Relaxed surfaces of InTlO4H2 (R-3m)

Miller indices refer to the conventional cell with roughly a = 3.4 Å, c = 27.7 Å. A slab's termination, or an adsorbate's site, needn't be the most stable one. Unless it was free, the lattice is the bulk crystal's, which may come from another functional.

A (0001) slab (8 H, 4 In, 16 O and 4 Tl atoms), relaxed in r2SCAN+rVV10 with the first 18 atoms held:
32
Lattice="3.3765 0 0 0 5.8482 0 0 0 32.6595" pbc="T T F"
H 1.688 0.975 11.611
H 0 3.899 11.611
O 1.688 0.975 12.834
O 0 3.899 12.834
Tl 0 0 13.97
Tl 1.688 2.924 13.97
O 0 1.949 15.107
O 1.688 4.874 15.107
H 0 1.949 16.33
H 1.688 4.874 16.33
O 0 1.949 17.516
O 1.688 4.874 17.516
In 1.688 0.975 18.535
In 0 3.899 18.535
O 0 0 19.555
O 1.688 2.924 19.555
H 0 0 20.74
H 1.688 2.924 20.74
H 0 5.763 7.351
O 0 5.837 8.311
O 1.688 2.964 8.428
In 0 2.024 9.345
In 1.688 4.827 9.463
O 1.688 0.938 10.386
O 0 3.945 10.456
O 1.688 2.896 21.922
O 0 0.015 22.017
Tl 0 1.97 23.029
Tl 1.688 4.797 23.184
O 0 3.822 24.198
O 1.688 0.979 24.317
H 1.688 1.074 25.276

A (10-14) slab (8 H, 4 In, 16 O and 4 Tl atoms), relaxed in r2SCAN+rVV10 with the first 16 atoms held:
32
Lattice="3.3765 0 0 0 9.9274 0 0 0 23.4595" pbc="T T F"
O 1.688 3.536 9.935
O 1.688 8.607 9.889
In 0 0 10.385
H 1.688 2.411 10.415
Tl 0 4.964 10.385
H 1.688 7.516 10.355
O 1.688 6.392 10.835
O 1.688 1.32 10.881
O 0 4.684 12.624
O 0 9.755 12.578
H 0 8.665 13.044
In 1.688 1.148 13.074
H 0 3.559 13.105
Tl 1.688 6.112 13.074
O 0 7.54 13.524
O 0 2.469 13.57
O 0 2.571 6.931
O 0 7.723 7.103
H 0 1.695 7.428
H 0 6.763 7.375
Tl 1.688 3.81 7.683
In 1.688 8.867 7.785
O 0 5.205 8.066
O 0 0.245 8.198
O 1.688 0.904 15.261
O 1.688 5.871 15.394
In 0 2.209 15.675
Tl 0 7.265 15.776
H 1.688 9.381 16.031
H 1.688 4.313 16.085
O 1.688 3.353 16.357
O 1.688 8.505 16.528

A (0001) slab (4 H, 2 In, 8 O and 2 Tl atoms), relaxed in r2SCAN+rVV10 with the first 8 atoms held:
16
Lattice="3.3765 0 0 -1.6882 2.9241 0 0 0 31.4735" pbc="T T F"
O 1.688 0.975 11.648
Tl 0 0 12.784
O 0 1.949 13.921
H 0 1.949 15.144
O 0 1.949 16.33
In 1.688 0.975 17.349
O 0 0 18.369
H 0 0 19.555
O 0 0 7.078
In 0 1.949 7.916
O 1.688 0.975 9.072
H 1.688 0.975 10.083
O 0 0 20.843
Tl 0 1.949 21.917
O 1.688 0.975 23.29
H 1.688 0.975 24.26

A (10-17) slab (20 H, 10 In, 40 O and 10 Tl atoms), relaxed in r2SCAN+rVV10 with the first 30 atoms held:
80
Lattice="6.7529 0 0 -1.6882 11.3976 0 0 0 26.1114" pbc="T T F"
O 1.688 9.476 11.153
O 5.065 9.476 11.153
Tl 0 10.97 11.253
Tl 3.376 10.97 11.253
O 0 1.066 11.353
O 3.376 1.066 11.353
H 1.688 8.496 11.885
H 5.065 8.496 11.885
O 1.688 4.746 12.253
O 5.065 4.746 12.253
In 0 6.146 12.424
In 3.376 6.146 12.424
O 1.688 7.546 12.595
O 5.065 7.546 12.595
H 1.688 3.796 12.963
H 5.065 3.796 12.963
O 0 11.226 13.495
O 3.376 11.226 13.495
Tl 0 1.323 13.595
Tl 3.376 1.323 13.595
O 1.688 2.817 13.695
O 5.065 2.817 13.695
H 0 10.247 14.227
H 3.376 10.247 14.227
O 0 6.497 14.596
O 3.376 6.497 14.596
In 1.688 7.897 14.766
In 5.065 7.897 14.766
O 0 9.297 14.937
O 3.376 9.297 14.937
H 1.714 5.151 7.51
O 5.077 1.319 7.575
O 1.682 1.598 7.569
In -0.03 2.645 7.925
In 3.414 2.62 7.908
H 5.077 0.416 7.999
O 5.065 3.965 7.96
O 1.693 4.299 7.966
O 3.351 7.66 8.347
H 1.682 0.163 8.378
O -0.002 7.854 8.626
Tl 1.699 9.075 8.905
Tl 5.038 9.053 8.904
O 3.378 10.46 8.929
O -0.006 10.716 8.931
H 3.365 6.959 9.064
H -0.006 6.724 9.588
O 0.045 3.134 10.039
O 3.334 3.056 10.008
In 1.735 4.52 10.138
In 5.022 4.504 10.053
O -0.007 5.903 10.229
O 3.387 5.871 10.276
H 0.036 2.242 10.645
H 3.345 2.139 10.651
H -0.024 5.386 15.435
H 3.399 5.387 15.438
O 0.011 1.587 15.893
O 3.363 1.605 15.884
Tl 1.684 3.038 16.035
Tl 5.066 3.012 15.958
O -0.033 4.564 16.122
O 3.407 4.566 16.124
H 0.004 0.342 16.828
H 3.376 0.431 16.882
O 5.067 8.231 17.019
O 1.688 8.31 16.968
In 0.05 9.69 17.009
In 3.331 9.683 17.009
O 5.065 10.855 17.346
O 1.695 10.975 17.446
H 5.068 7.41 17.63
H 1.691 7.179 18.174
O 5.056 3.332 18.297
O 1.685 3.66 18.318
Tl 0.036 5.027 18.362
Tl 3.341 5.03 18.356
O 5.069 6.194 18.61
H 5.041 2.509 18.801
O 1.693 6.476 18.882

A (1 0 -1 10) slab (12 H, 6 In, 24 O and 6 Tl atoms), relaxed in r2SCAN+rVV10 with the first 18 atoms held:
48
Lattice="3.3765 0 0 0 13.355 0 0 0 26.2814" pbc="T T F"
H 1.688 11.686 11.085
H 0 4.903 11.198
O 1.688 10.85 11.978
In 1.688 2.684 12.141
O 0 4.093 12.064
Tl 0 9.362 12.141
O 0 1.276 12.219
O 1.688 7.873 12.304
H 0 0.465 13.084
H 1.688 7.038 13.197
O 0 12.984 13.977
In 0 4.819 14.14
O 1.688 6.227 14.062
Tl 1.688 11.496 14.14
O 1.688 3.41 14.218
O 0 10.008 14.303
H 1.688 2.6 15.083
H 0 9.172 15.196
H 0 0.64 7.398
O 1.688 3.463 7.881
O 1.688 6.333 7.947
O 0 13.262 8.027
Tl 0 4.944 8.104
O 0 10.529 8.205
In 1.688 11.654 8.344
H 1.688 2.917 8.729
H 0 9.391 9.177
O 0 8.678 9.934
O 1.688 1.998 10.063
Tl 1.688 7.128 10.052
In 0 0.669 10.164
O 0 5.693 10.285
O 1.688 12.549 10.257
O 1.688 1.81 15.996
O 0 8.309 16.024
In 1.688 6.834 16.118
Tl 0 0.375 16.229
O 0 5.505 16.218
O 1.688 12.18 16.347
H 1.688 11.467 17.105
H 0 4.586 17.552
In 0 9.204 17.937
O 1.688 10.329 18.077
Tl 1.688 2.559 18.177
O 0 1.17 18.334
O 1.688 7.595 18.254
O 0 4.04 18.4
H 1.688 6.862 18.883
